Relaxed structures from a DFT study of interstitial O at the asymmetric 70° grain boundary (10 -6 -4 1)/(8 -6 -2 -9) in hcp Ru

They can include metastable forms and reference structures, such as a clean host or a free molecule. Learned potentials proposed many of the starting structures, and made any amorphous part.

The boundary with its guests taken out again (Ru236), relaxed in r2SCAN:
236
Lattice="9.7382 0 -0.0086 4.1066 10.3436 -0.0014 1.9144 -5.0489 32.1921" pbc="T T T"
Ru 10.279 10.177 0.026
Ru 6.545 8.134 0.322
Ru 3.91 8.487 0.29
Ru 9.913 6.444 0.542
Ru 2.799 6.115 0.57
Ru 8.797 4.07 0.798
Ru 6.177 4.414 0.778
Ru 2.449 2.377 1.019
Ru 5.062 2.043 1.08
Ru 1.319 0.011 1.344
Ru 8.416 0.346 1.312
Ru 8.787 8.667 1.613
Ru 11.403 8.318 1.675
Ru 7.656 6.282 1.924
Ru 5.03 6.625 1.887
Ru 3.935 4.25 2.136
Ru 11.055 4.584 2.091
Ru 9.94 2.193 2.389
Ru 7.307 2.55 2.404
Ru 6.166 0.194 2.701
Ru 3.552 0.506 2.663
Ru 3.913 8.855 2.924
Ru 6.504 8.492 2.984
Ru 9.934 6.8 3.243
Ru 12.533 6.492 3.277
Ru 8.822 4.405 3.435
Ru 6.181 4.758 3.484
Ru 5.057 2.385 3.74
Ru 2.45 2.701 3.716
Ru 8.393 0.7 3.943
Ru 1.335 0.347 4.005
Ru 8.848 9 4.227
Ru 11.423 8.708 4.415
Ru 7.617 6.651 4.537
Ru 5.02 7.044 4.639
Ru 3.938 4.625 4.747
Ru 11.02 4.888 4.749
Ru 9.965 2.52 4.976
Ru 7.295 2.913 5.074
Ru 3.575 0.811 5.367
Ru 6.172 0.506 5.484
Ru 8.77 4.878 5.961
Ru 12.251 6.792 5.998
Ru 9.728 7.285 5.996
Ru 6.96 8.703 5.99
Ru 6.143 5.234 6.224
Ru 5.002 2.845 6.252
Ru 8.631 0.195 6.424
Ru 2.346 2.88 6.494
Ru 1.363 0.33 6.589
Ru 4.392 8.412 6.681
Ru 3.669 4.979 7.167
Ru 9.491 2.48 7.34
Ru 10.787 4.95 7.438
Ru 11.331 8.768 7.378
Ru 6.968 1.913 7.661
Ru 7.72 6.885 7.799
Ru 4.755 -1.063 7.998
Ru 7.949 4.323 8.139
Ru 4.215 1.541 8.152
Ru 5.143 6.582 8.466
Ru 6.207 8.96 8.531
Ru 5.486 3.93 8.578
Ru 1.653 1.341 8.783
Ru 12.169 6.314 9.001
Ru 2.762 3.616 9.064
Ru 8.801 0.894 9.228
Ru 13.317 8.619 9.247
Ru 9.537 5.889 9.521
Ru 6.157 0.496 9.702
Ru 9.948 3.28 9.669
Ru 10.675 8.295 9.796
Ru 6.909 5.53 10.094
Ru 7.298 2.825 10.155
Ru 3.553 0.11 10.272
Ru 8.046 7.897 10.269
Ru 4.674 2.485 10.643
Ru 4.303 5.162 10.573
Ru 10.684 -0.212 10.811
Ru 5.431 7.544 10.879
Ru 11.444 4.808 11.145
Ru 11.816 2.147 11.23
Ru 8.049 -0.588 11.372
Ru 12.551 7.174 11.43
Ru 9.182 1.771 11.718
Ru 8.803 4.422 11.673
Ru 5.418 -0.952 11.903
Ru 9.922 6.798 11.956
Ru 6.544 1.403 12.234
Ru 6.178 4.038 12.206
Ru 2.818 -1.313 12.435
Ru 7.306 6.43 12.5
Ru 3.568 3.675 12.734
Ru 3.938 1.049 12.778
Ru 9.932 -1.673 12.994
Ru 4.682 6.059 13.027
Ru 11.05 0.684 13.312
Ru 10.67 3.308 13.272
Ru 7.311 -2.043 13.528
Ru 11.797 5.684 13.577
Ru 8.43 0.31 13.846
Ru 8.048 2.929 13.796
Ru 9.175 5.319 14.111
Ru 8.799 7.929 14.064
Ru 5.432 2.566 14.339
Ru 5.808 -0.053 14.379
Ru 6.552 4.949 14.645
Ru 6.174 7.564 14.599
Ru 3.186 -0.424 14.912
Ru 2.812 2.2 14.872
Ru 13.294 7.189 15.134
Ru 3.933 4.576 15.182
Ru 9.925 1.831 15.409
Ru 10.303 -0.781 15.455
Ru 11.047 4.208 15.716
Ru 10.669 6.824 15.673
Ru 7.305 1.464 15.949
Ru 7.682 -1.154 15.991
Ru 8.425 3.837 16.246
Ru 8.048 6.455 16.204
Ru 5.061 -1.522 16.522
Ru 4.683 1.093 16.479
Ru 5.428 6.083 16.74
Ru 5.806 3.471 16.786
Ru 11.798 0.726 17.013
Ru 2.437 -1.887 17.061
Ru 12.918 3.102 17.323
Ru 12.544 5.725 17.282
Ru 9.178 0.353 17.55
Ru 9.557 -2.262 17.596
Ru 9.922 5.355 17.816
Ru 10.299 2.735 17.856
Ru 6.932 -2.628 18.131
Ru 6.556 -0.017 18.083
Ru 7.301 4.992 18.349
Ru 7.683 2.373 18.399
Ru 3.934 -0.383 18.618
Ru 8.42 7.344 18.667
Ru 5.061 1.994 18.923
Ru 4.68 4.618 18.883
Ru 11.049 -0.758 19.168
Ru 5.799 6.974 19.201
Ru 11.792 4.253 19.417
Ru 12.163 1.627 19.461
Ru 8.425 -1.129 19.695
Ru 12.912 6.615 19.76
Ru 9.552 1.263 19.989
Ru 9.187 3.899 19.961
Ru 5.809 -1.496 20.239
Ru 10.313 6.253 20.291
Ru 6.927 0.88 20.522
Ru 6.548 3.53 20.477
Ru 3.18 -1.872 20.765
Ru 7.682 5.89 20.823
Ru 4.287 0.494 21.05
Ru 3.915 3.155 20.964
Ru 10.3 -2.243 21.316
Ru 5.047 5.514 21.384
Ru 11.427 0.14 21.622
Ru 11.057 2.817 21.552
Ru 7.685 -2.595 21.926
Ru 12.178 5.191 21.923
Ru 8.432 2.477 22.04
Ru 8.821 -0.228 22.101
Ru 5.056 -2.993 22.399
Ru 5.783 2.021 22.526
Ru 9.573 4.805 22.493
Ru 6.194 -0.588 22.674
Ru 2.413 -3.317 22.948
Ru 6.93 4.408 22.967
Ru 12.969 1.685 23.131
Ru 3.562 -1.013 23.194
Ru 14.077 3.96 23.412
Ru 10.245 1.371 23.617
Ru 9.524 -3.658 23.663
Ru 10.588 -1.281 23.729
Ru 11.516 3.76 24.042
Ru 7.782 0.978 24.056
Ru 10.975 6.365 24.197
Ru 8.011 -1.584 24.396
Ru 8.762 3.389 24.534
Ru 4.4 -3.467 24.817
Ru 4.944 0.351 24.757
Ru 6.24 2.821 24.855
Ru 12.062 0.323 25.028
Ru 11.339 -3.11 25.514
Ru 14.368 4.972 25.605
Ru 13.385 2.422 25.701
Ru 7.099 5.106 25.771
Ru 10.729 2.457 25.942
Ru 9.588 0.067 25.971
Ru 8.77 -3.402 26.204
Ru 6.003 -1.984 26.199
Ru 3.48 -1.49 26.197
Ru 6.96 0.424 26.234
Ru 9.559 4.796 26.711
Ru 12.156 4.491 26.828
Ru 8.435 2.389 27.121
Ru 5.766 2.782 27.219
Ru 4.711 0.414 27.446
Ru 11.793 0.677 27.448
Ru 10.711 -1.742 27.556
Ru 8.113 -1.349 27.658
Ru 4.308 -3.406 27.78
Ru 6.883 -3.698 27.968
Ru 14.395 4.955 28.19
Ru 7.338 4.602 28.252
Ru 13.281 2.601 28.479
Ru 10.673 2.916 28.455
Ru 9.55 0.544 28.711
Ru 6.909 0.897 28.76
Ru 3.197 -1.19 28.918
Ru 5.797 -1.498 28.952
Ru 9.227 -3.191 29.211
Ru 11.818 -3.553 29.271
Ru 12.178 4.796 29.532
Ru 9.564 5.107 29.494
Ru 8.423 2.752 29.791
Ru 5.79 3.109 29.806
Ru 4.675 0.717 30.104
Ru 11.796 1.051 30.058
Ru 10.701 -1.323 30.308
Ru 8.074 -0.98 30.271
Ru 4.327 -3.017 30.52
Ru 6.944 -3.365 30.582
Ru 7.315 4.956 30.883
Ru 14.412 5.291 30.851
Ru 10.669 3.259 31.115
Ru 13.282 2.925 31.176
Ru 9.554 0.887 31.417
Ru 6.934 1.231 31.397
Ru 12.932 -0.813 31.625
Ru 5.817 -1.142 31.653
Ru 11.82 -3.185 31.905
Ru 9.186 -2.832 31.873
Ru 5.452 -4.876 32.169
